Relaxed point defects in Y5Pt2Bi (I4/mcm)

Each is one defect in a periodic cell, named by the atoms that it adds and removes. Nearby atoms may have rearranged, and its site needn't be the most stable one. Unless it was free, the lattice is the bulk crystal's, which may come from another functional.

One Y vacancy (Bi8Pt16Y39), relaxed in r2SCAN:
63
Lattice="-7.8427 -7.8427 0 0 -15.6853 0 -15.6853 -15.6853 13.6536" pbc="T T T"
Pt -6.685 -20.572 0
Pt -5.007 -16.77 0
Pt -2.956 -14.528 0
Pt -6.758 -12.85 0
Y -3.921 -11.764 0
Pt -1.085 -10.678 0
Pt -4.886 -9 0
Y 0 -7.843 0
Pt -2.835 -6.758 0
Y -3.921 -3.921 0
Pt -1.157 -2.956 0
Y -8.983 -20.949 1.79
Y -2.579 -16.826 1.79
Y -6.702 -10.421 1.79
Y -5.264 -6.702 1.79
Y -6.627 -18.376 1.876
Y -5.152 -14.47 1.876
Y -9.058 -12.994 1.876
Y -2.691 -9.058 1.876
Bi -7.843 -15.685 3.426
Bi -3.921 -11.764 3.391
Bi -3.921 -3.921 3.391
Bi -7.843 -7.843 3.497
Y -12.97 -24.755 4.963
Y -10.541 -22.294 4.961
Y -6.608 -20.83 4.961
Y -9.069 -18.401 4.963
Y -12.987 -16.92 4.961
Y -10.558 -14.459 4.963
Y -6.616 -12.97 4.963
Y -9.077 -10.541 4.961
Pt -14.594 -26.36 6.827
Pt -10.683 -24.62 6.827
Pt -12.853 -22.437 6.827
Pt -8.935 -20.688 6.827
Y -11.764 -19.607 6.827
Pt -14.593 -18.526 6.827
Pt -10.675 -16.776 6.827
Y -7.843 -15.685 6.827
Pt -12.845 -14.593 6.827
Pt -8.934 -12.853 6.827
Y -11.764 -11.764 6.827
Y -7.843 -7.843 6.827
Y -14.451 -28.672 8.692
Y -16.912 -26.244 8.69
Y -12.97 -24.755 8.69
Y -10.541 -22.294 8.692
Y -14.459 -20.812 8.69
Y -16.92 -18.384 8.692
Y -12.987 -16.92 8.692
Y -10.558 -14.459 8.69
Bi -15.685 -23.528 10.228
Bi -15.685 -15.685 10.157
Bi -19.607 -27.449 10.263
Bi -19.607 -19.607 10.263
Y -20.837 -30.155 11.777
Y -14.47 -26.219 11.777
Y -18.376 -24.744 11.777
Y -16.901 -20.837 11.777
Y -18.264 -32.511 11.863
Y -16.826 -28.792 11.863
Y -20.949 -22.388 11.863
Y -14.545 -18.264 11.863

One Pt vacancy (Bi8Pt15Y40, net moment 0.7 μB), relaxed in r2SCAN:
63
Lattice="-7.8427 -7.8427 0 0 -15.6853 0 -15.6853 -15.6853 13.6536" pbc="T T T"
Pt -6.737 -20.669 0
Pt -2.838 -14.602 0
Pt -6.75 -12.897 0
Y -3.932 -11.76 0
Pt -1.063 -10.659 0
Pt -5.015 -8.936 0
Y -7.838 -7.853 0
Y -0.124 -7.8 0
Pt -2.82 -6.741 0
Y -3.879 -4.045 0
Pt -1.133 -2.829 0
Y -9.074 -20.838 1.867
Y -6.669 -18.433 1.877
Y -2.671 -16.895 1.862
Y -5.131 -14.435 1.862
Y -9.03 -12.951 1.884
Y -6.613 -10.534 1.867
Y -2.713 -9.079 1.868
Y -5.157 -6.635 1.868
Bi -7.848 -23.527 3.415
Bi -11.763 -19.612 3.415
Bi -3.933 -19.578 3.388
Bi -7.814 -15.697 3.388
Y -12.983 -24.747 4.955
Y -10.55 -22.314 4.964
Y -6.622 -20.819 4.965
Y -9.055 -18.386 4.965
Y -12.977 -16.898 4.967
Y -10.538 -14.459 4.96
Y -6.622 -12.98 4.968
Y -9.058 -10.543 4.968
Y -15.683 -31.364 6.827
Y -11.767 -27.441 6.827
Pt -14.587 -26.351 6.827
Pt -10.674 -24.617 6.827
Y -15.677 -23.531 6.827
Pt -12.853 -22.438 6.827
Pt -8.936 -20.7 6.827
Y -11.757 -19.604 6.827
Pt -14.584 -18.506 6.827
Pt -10.664 -16.768 6.827
Pt -12.846 -14.586 6.827
Pt -8.938 -12.86 6.827
Y -14.465 -28.662 8.689
Y -16.898 -26.229 8.689
Y -12.983 -24.747 8.698
Y -10.55 -22.314 8.69
Y -14.464 -20.822 8.685
Y -16.901 -18.386 8.685
Y -12.977 -16.898 8.687
Y -10.538 -14.459 8.693
Bi -15.691 -31.37 10.238
Bi -11.763 -19.612 10.238
Bi -19.618 -35.263 10.265
Bi -15.657 -23.539 10.265
Y -18.357 -32.58 11.792
Y -20.816 -30.121 11.792
Y -16.917 -28.681 11.787
Y -14.512 -26.276 11.777
Y -18.399 -24.764 11.785
Y -20.843 -22.32 11.785
Y -16.873 -20.794 11.77
Y -14.455 -18.377 11.787

One Bi vacancy (Bi7Pt16Y40), relaxed in r2SCAN:
63
Lattice="-7.8427 -7.8427 0 0 -15.6853 0 -15.6853 -15.6853 13.6536" pbc="T T T"
Pt -6.761 -20.724 0.047
Pt -5.01 -16.784 0.01
Pt -2.804 -14.603 0.047
Pt -6.744 -12.853 0.01
Y -3.921 -11.764 0.025
Pt -1.099 -10.675 0.01
Pt -5.039 -8.925 0.047
Pt -2.833 -6.744 0.01
Y -3.921 -3.921 0.025
Pt -1.082 -2.804 0.047
Y -9.065 -20.819 1.873
Y -6.629 -18.383 1.87
Y -2.709 -16.907 1.873
Y -5.145 -14.471 1.87
Y -9.057 -12.988 1.87
Y -6.621 -10.551 1.873
Y -2.698 -9.057 1.87
Y -5.134 -6.621 1.873
Bi -7.843 -15.685 3.413
Bi -3.921 -11.764 3.413
Bi -3.921 -3.921 3.413
Y -12.988 -24.742 4.957
Y -10.551 -22.306 4.953
Y -6.621 -20.819 4.953
Y -9.057 -18.383 4.957
Y -12.977 -16.907 4.953
Y -10.54 -14.471 4.957
Y -6.629 -12.988 4.957
Y -9.065 -10.551 4.953
Pt -14.586 -26.361 6.817
Pt -10.647 -24.61 6.78
Y -15.685 -23.528 6.833
Pt -12.853 -22.429 6.817
Pt -8.925 -20.724 6.78
Y -11.764 -19.607 6.802
Pt -14.603 -18.489 6.78
Pt -10.675 -16.784 6.817
Y -15.685 -15.685 6.836
Pt -12.881 -14.603 6.78
Pt -8.942 -12.853 6.817
Y -11.764 -11.764 6.802
Y -14.464 -28.668 8.672
Y -16.905 -26.237 8.676
Y -12.977 -24.748 8.676
Y -10.546 -22.306 8.672
Y -14.466 -20.819 8.676
Y -16.907 -18.388 8.672
Y -12.982 -16.907 8.672
Y -10.551 -14.466 8.676
Bi -15.685 -23.528 10.24
Bi -11.764 -19.607 10.24
Bi -15.685 -15.685 10.24
Bi -11.764 -11.764 10.24
Y -18.388 -32.592 11.808
Y -20.819 -30.151 11.805
Y -16.907 -28.668 11.808
Y -14.466 -26.237 11.805
Y -18.394 -24.748 11.805
Y -20.825 -22.306 11.808
Y -16.905 -20.819 11.805
Y -14.464 -18.388 11.808
Y -15.685 -23.528 13.648
Y -15.685 -15.685 13.644
